Relaxed surfaces of LiInTe2 (I-42d)

Miller indices refer to the conventional cell with roughly a = 6.5 Å, c = 12.6 Å. A slab's termination, or an adsorbate's site, needn't be the most stable one. Unless it was free, the lattice is the bulk crystal's, which may come from another functional.

A (110) slab (6 In, 6 Li and 12 Te atoms), relaxed in r2SCAN:
24
Lattice="7.8255 0 0 -2.4482 7.4327 0 0 0 25.8579" pbc="T T F"
Te 3.957 2.847 6.839
Te -1.197 6.529 7.124
Li 6.385 3.761 7.607
In 3.636 0.375 7.75
Li 2.849 3.619 9.24
Te 0.195 2.742 9.545
Te 2.757 6.383 9.539
In 5.39 7.372 9.484
Te 4.026 2.741 11.674
In -1.145 3.656 11.845
Te -1.106 6.468 11.8
Li 1.512 7.391 11.818
In 2.767 3.656 14.012
Li -2.401 7.391 14.04
Te 2.807 6.468 14.058
Te 0.114 2.741 14.184
Te 4.108 2.742 16.313
Te -1.156 6.383 16.319
In 1.478 7.372 16.373
Li -1.064 3.619 16.617
In 7.548 0.375 18.108
Li 2.472 3.761 18.251
Te 2.716 6.529 18.734
Te 0.044 2.847 19.019

A (101) slab (6 In, 6 Li and 12 Te atoms), relaxed in r2SCAN with the first 12 atoms held:
24
Lattice="6.4869 0 0 -3.2435 7.1217 0 0 0 30.9753" pbc="T T F"
In 0 1.345 11.501
Te 1.622 6.301 12.255
Li 3.243 4.167 12.945
Te 1.657 2.018 13.667
Li 0 6.99 14.389
Te -1.622 4.856 15.079
In 0 2.69 15.833
Te 4.829 0.54 16.555
In 3.243 5.512 17.276
Te 1.622 3.346 18.03
Li 3.243 1.213 18.72
Te -1.586 6.185 19.442
Te 1.279 4.878 7.598
Li 3.189 6.628 7.764
Li 2.903 3.133 8.877
Te 1.698 0.707 9.346
In 0.127 5.597 9.975
Te 4.858 3.52 10.781
Li 0.08 4.146 20.242
Te 5 1.894 20.772
In 3.264 6.75 21.673
In 2.849 2.351 22.421
Te 1.528 4.748 22.576
Te 1.694 0.308 23.784

A (102) slab (10 In, 10 Li and 20 Te atoms), relaxed in r2SCAN:
40
Lattice="6.4869 0 0 0 18.1415 0 0 0 23.4584" pbc="T T F"
Te 1.524 9.048 6.892
Te 1.535 13.671 6.896
Te 1.709 18.104 7.027
Te 1.578 4.455 7.127
Li 2.995 6.881 7.427
Li 2.892 11.324 7.412
In 2.907 15.711 7.869
In 2.931 2.221 7.954
In 0.208 9.086 9.25
Te 4.977 11.347 9.276
Li 0.204 13.526 9.321
Te 4.898 6.855 9.407
Li 0.13 18.066 9.392
In 0.041 4.631 9.481
Te 5.035 15.832 9.602
Te 5.047 2.204 9.678
In 3.38 11.299 11.549
Li 3.28 6.825 11.609
Te 1.736 4.484 11.729
Te 1.665 9.064 11.719
Te 1.695 13.554 11.729
Te 1.665 18.045 11.739
Li 3.28 2.142 11.85
In 3.38 15.81 11.909
Te 5.047 6.763 13.781
Te 5.035 11.277 13.856
In 0.041 4.336 13.978
Te 4.898 2.112 14.051
Li 0.13 9.042 14.066
Li 0.204 13.583 14.137
Te 4.977 15.762 14.183
In 0.208 18.023 14.208
In 2.931 6.746 15.504
In 2.907 11.397 15.589
Li 2.995 2.086 16.032
Li 2.892 15.784 16.047
Te 1.578 4.512 16.332
Te 1.709 9.004 16.432
Te 1.535 13.437 16.562
Te 1.524 18.06 16.566

A (100) slab (8 In, 8 Li and 16 Te atoms), relaxed in r2SCAN:
32
Lattice="6.4869 0 0 0 12.6805 0 0 0 27.3138" pbc="T T F"
Li 0.142 12.409 8.005
Te 1.918 8.171 8.745
Te 4.607 10.874 8.651
Te 1.772 1.691 8.842
Te 4.738 4.485 8.853
In 0.233 6.253 9.367
Li 0.026 9.635 10.245
Li 3.3 6.421 10.402
In 3.31 12.534 10.376
In 6.346 2.831 10.513
Te 1.423 4.84 11.893
Te 4.937 7.997 11.989
Te 1.488 11.146 12.054
Te 4.787 1.37 12.26
Li 3.241 3.283 13.457
In 3.116 9.492 13.551
In 6.359 6.359 13.763
Li 6.484 12.567 13.857
Te 1.543 1.8 15.054
Te 4.732 4.705 15.26
Te 1.694 7.854 15.325
Te 4.666 11.011 15.421
In 3.103 0.339 16.801
In 0.067 3.316 16.938
Li 0.056 9.43 16.912
Li 3.269 6.216 17.069
In 3.476 9.598 17.947
Te 5.015 1.479 18.472
Te 1.495 11.366 18.461
Te 5.161 7.68 18.569
Te 1.363 4.977 18.663
Li 3.386 3.442 19.309
